Relaxed structures: Fm-3m Co2FeAl(111) on P63/mmc Ru(0001)

3 cells of Co2FeAl(111) on 7 of Ru(0001), with [11-2] along [5-4-10]; the film is strained by +3.3% and +3.3% in the plane and −3.6% along its normal. The learned potential PET-MAD placed the film on the substrate, for up to three pairs of terminations. DFT then relaxed up to 6 Å on each side of the interface, with the rest of the substrate held and the rest of the film rigid, and the same atoms of each slab alone.

The interface (12 Al, 24 Co, 12 Fe and 42 Ru atoms), relaxed in r2SCAN+rVV10:
90
Lattice="-1.3496 7.0126 0 -5.3983 -4.6751 0 0 0 38.4" pbc="T T F"
Ru -5.397 -3.118 7.144
Ru -4.048 -0.78 7.144
Ru -1.349 -0.78 7.144
Ru -5.397 1.557 7.144
Ru -2.698 1.557 7.144
Ru -4.048 3.895 7.144
Ru -1.349 3.895 7.144
Ru -5.398 -1.558 9.197
Ru -2.699 -1.558 9.197
Ru -4.049 0.779 9.197
Ru -1.349 0.78 9.197
Ru -5.398 3.117 9.197
Ru -2.699 3.117 9.197
Ru -1.349 5.455 9.197
Ru -5.399 -3.118 11.348
Ru -4.049 -0.78 11.348
Ru -1.35 -0.78 11.348
Ru -5.399 1.557 11.348
Ru -2.7 1.557 11.348
Ru -4.049 3.895 11.348
Ru -1.35 3.895 11.348
Ru -5.407 -1.553 13.49
Ru -2.692 -1.558 13.488
Ru -4.058 0.792 13.486
Ru -1.361 0.766 13.486
Ru -5.405 3.107 13.489
Ru -2.687 3.113 13.487
Ru -1.352 5.453 13.51
Ru -5.427 -3.126 15.567
Ru -4.039 -0.754 15.562
Ru -1.326 -0.796 15.644
Ru -5.424 1.54 15.646
Ru -2.7 1.557 15.606
Ru -4.028 3.873 15.564
Ru -1.349 3.923 15.644
Ru -5.314 -1.57 17.612
Ru -2.749 -1.627 17.615
Ru -5.428 3.19 17.616
Ru -3.991 0.747 17.703
Ru -1.354 0.838 17.707
Ru -2.748 3.08 17.705
Ru -1.341 5.448 18.235
Fe -2.179 -0.625 19.632
Fe -4.821 2.198 19.631
Fe -1.062 3.065 19.631
Co -4.533 -0.1 20.102
Co -0.339 0.767 20.108
Co -3.187 3.969 20.104
Al -4.034 -2.352 20.994
Al -2.686 1.544 21.011
Al -1.334 5.439 20.982
Co -2.24 -0.799 21.885
Co -4.931 2.328 21.886
Co -0.876 3.096 21.884
Fe -4.486 -0.018 22.664
Fe -0.429 0.759 22.666
Fe -3.131 3.884 22.665
Co -4.03 -2.355 23.444
Co -2.682 1.541 23.441
Co -1.331 5.437 23.439
Al -2.231 -0.796 24.289
Al -4.931 2.32 24.289
Al -0.883 3.1 24.289
Co -4.48 -0.018 25.095
Co -0.431 0.761 25.095
Co -3.131 3.878 25.095
Fe -4.03 -2.355 25.88
Fe -2.681 1.541 25.88
Fe -1.331 5.437 25.88
Co -2.231 -0.797 26.665
Co -4.93 2.32 26.665
Co -0.881 3.099 26.665
Al -4.48 -0.018 27.45
Al -0.431 0.761 27.45
Al -3.131 3.878 27.45
Co -4.03 -2.355 28.234
Co -2.681 1.541 28.234
Co -1.331 5.437 28.234
Fe -2.231 -0.797 29.019
Fe -4.93 2.32 29.019
Fe -0.881 3.099 29.019
Co -4.48 -0.018 29.804
Co -0.431 0.761 29.804
Co -3.131 3.878 29.804
Al -4.03 -2.355 30.589
Al -2.681 1.541 30.589
Al -1.331 5.437 30.589
Co -2.231 -0.797 31.374
Co -4.93 2.32 31.374
Co -0.881 3.099 31.374

The strained slab of Fm-3m Co2FeAl(111) alone (12 Al, 24 Co and 12 Fe atoms), relaxed in r2SCAN+rVV10:
48
Lattice="-1.3496 7.0126 0 -5.3983 -4.6751 0 0 0 25.6" pbc="T T F"
Fe -2.205 -0.812 6.883
Fe -4.904 2.305 6.883
Fe -0.855 3.084 6.883
Co -4.454 -0.033 7.561
Co -0.406 0.746 7.561
Co -3.105 3.863 7.561
Al -4.005 -2.37 8.307
Al -2.655 1.526 8.307
Al -1.306 5.421 8.307
Co -2.205 -0.812 9.142
Co -4.905 2.304 9.142
Co -0.856 3.083 9.142
Fe -4.455 -0.032 9.996
Fe -0.406 0.747 9.996
Fe -3.105 3.864 9.996
Co -4.004 -2.37 10.763
Co -2.654 1.526 10.763
Co -1.305 5.422 10.763
Al -2.206 -0.811 11.578
Al -4.905 2.306 11.578
Al -0.856 3.085 11.578
Co -4.453 -0.033 12.408
Co -0.404 0.746 12.408
Co -3.103 3.863 12.408
Fe -4.003 -2.371 13.192
Fe -2.653 1.525 13.192
Fe -1.304 5.421 13.192
Co -2.203 -0.812 13.977
Co -4.903 2.305 13.977
Co -0.854 3.084 13.977
Al -4.453 -0.033 14.762
Al -0.404 0.746 14.762
Al -3.103 3.863 14.762
Co -4.003 -2.371 15.547
Co -2.653 1.525 15.547
Co -1.304 5.421 15.547
Fe -2.203 -0.812 16.332
Fe -4.903 2.305 16.332
Fe -0.854 3.084 16.332
Co -4.453 -0.033 17.117
Co -0.404 0.746 17.117
Co -3.103 3.863 17.117
Al -4.003 -2.371 17.902
Al -2.653 1.525 17.902
Al -1.304 5.421 17.902
Co -2.203 -0.812 18.687
Co -4.903 2.305 18.687
Co -0.854 3.084 18.687

The interface (12 Al, 24 Co, 12 Fe and 42 Ru atoms), relaxed in r2SCAN+rVV10:
90
Lattice="-1.3496 7.0126 0 -5.3983 -4.6751 0 0 0 38.4" pbc="T T F"
Ru -5.397 -3.118 7.135
Ru -4.048 -0.78 7.135
Ru -1.349 -0.78 7.135
Ru -5.397 1.557 7.135
Ru -2.698 1.557 7.135
Ru -4.048 3.895 7.135
Ru -1.349 3.895 7.135
Ru -5.398 -1.558 9.187
Ru -2.699 -1.558 9.187
Ru -4.049 0.779 9.187
Ru -1.349 0.78 9.187
Ru -5.398 3.117 9.187
Ru -2.699 3.117 9.187
Ru -1.349 5.455 9.187
Ru -5.399 -3.118 11.338
Ru -4.049 -0.78 11.338
Ru -1.35 -0.78 11.338
Ru -5.399 1.557 11.338
Ru -2.7 1.557 11.338
Ru -4.049 3.895 11.338
Ru -1.35 3.895 11.338
Ru -5.401 -1.558 13.479
Ru -2.721 -1.558 13.48
Ru -4.048 0.774 13.486
Ru -1.343 0.794 13.48
Ru -5.407 3.115 13.485
Ru -2.7 3.124 13.485
Ru -1.343 5.438 13.48
Ru -1.351 -0.779 15.515
Ru -5.378 -3.097 15.636
Ru -4.078 -0.769 15.638
Ru -5.396 1.545 15.597
Ru -2.692 1.57 15.594
Ru -4.064 3.898 15.595
Ru -1.347 3.866 15.638
Ru -2.662 -1.488 17.615
Ru -1.311 0.711 17.615
Ru -1.43 5.456 17.615
Ru -3.984 0.788 17.703
Ru -5.426 3.06 17.703
Ru -2.739 3.17 17.701
Ru -5.403 -1.557 17.994
Co -3.15 -2.628 19.575
Co -5.598 0.923 19.576
Co -2.051 1.708 19.574
Fe -5.167 -3.84 20.062
Fe -3.537 -0.216 20.063
Fe -2.093 4.058 20.064
Co -4.05 2.337 20.708
Co -5.398 -1.558 20.832
Co -1.349 -0.779 20.835
Al -3.144 -2.314 21.85
Al -5.869 0.772 21.851
Al -1.781 1.543 21.85
Co -4.939 -3.891 22.521
Co -3.606 0.004 22.521
Co -2.248 3.886 22.521
Fe -5.397 -1.558 23.341
Fe -1.349 -0.779 23.331
Fe -4.048 2.337 23.32
Co -3.146 -2.339 24.177
Co -5.847 0.781 24.177
Co -1.799 1.557 24.176
Al -4.946 -3.897 24.985
Al -3.596 -0.001 24.985
Al -2.247 3.895 24.985
Co -5.396 -1.559 25.77
Co -1.347 -0.78 25.77
Co -4.046 2.337 25.77
Fe -3.147 -2.338 26.555
Fe -5.846 0.779 26.555
Fe -1.797 1.558 26.555
Co -4.946 -3.897 27.34
Co -3.596 -0.001 27.34
Co -2.247 3.895 27.34
Al -5.396 -1.559 28.125
Al -1.347 -0.78 28.125
Al -4.046 2.337 28.125
Co -3.147 -2.338 28.91
Co -5.846 0.779 28.91
Co -1.797 1.558 28.91
Fe -4.946 -3.897 29.694
Fe -3.596 -0.001 29.694
Fe -2.247 3.895 29.694
Co -5.396 -1.559 30.479
Co -1.347 -0.78 30.479
Co -4.046 2.337 30.479
Al -3.147 -2.338 31.264
Al -5.846 0.779 31.264
Al -1.797 1.558 31.264

The strained slab of Fm-3m Co2FeAl(111) alone (12 Al, 24 Co and 12 Fe atoms), relaxed in r2SCAN+rVV10:
48
Lattice="-1.3496 7.0126 0 -5.3983 -4.6751 0 0 0 25.6" pbc="T T F"
Co -3.127 -2.342 6.845
Co -5.827 0.774 6.845
Co -1.778 1.553 6.845
Fe -4.927 -3.901 7.645
Fe -3.578 -0.005 7.645
Fe -2.228 3.891 7.645
Co -5.377 -1.563 8.228
Co -1.328 -0.784 8.228
Co -4.027 2.333 8.228
Al -3.127 -2.342 9.185
Al -5.826 0.774 9.185
Al -1.777 1.553 9.185
Co -4.925 -3.901 9.969
Co -3.576 -0.005 9.969
Co -2.226 3.891 9.969
Fe -5.376 -1.563 10.759
Fe -1.327 -0.784 10.759
Fe -4.026 2.333 10.759
Co -3.127 -2.342 11.572
Co -5.826 0.774 11.572
Co -1.777 1.553 11.572
Al -4.925 -3.901 12.408
Al -3.576 -0.005 12.408
Al -2.226 3.891 12.408
Co -5.375 -1.564 13.192
Co -1.326 -0.784 13.192
Co -4.025 2.332 13.192
Fe -3.126 -2.343 13.977
Fe -5.825 0.774 13.977
Fe -1.776 1.553 13.977
Co -4.925 -3.901 14.762
Co -3.576 -0.005 14.762
Co -2.226 3.891 14.762
Al -5.375 -1.564 15.547
Al -1.326 -0.784 15.547
Al -4.025 2.332 15.547
Co -3.126 -2.343 16.332
Co -5.825 0.774 16.332
Co -1.776 1.553 16.332
Fe -4.925 -3.901 17.117
Fe -3.576 -0.005 17.117
Fe -2.226 3.891 17.117
Co -5.375 -1.564 17.902
Co -1.326 -0.784 17.902
Co -4.025 2.332 17.902
Al -3.126 -2.343 18.687
Al -5.825 0.774 18.687
Al -1.776 1.553 18.687
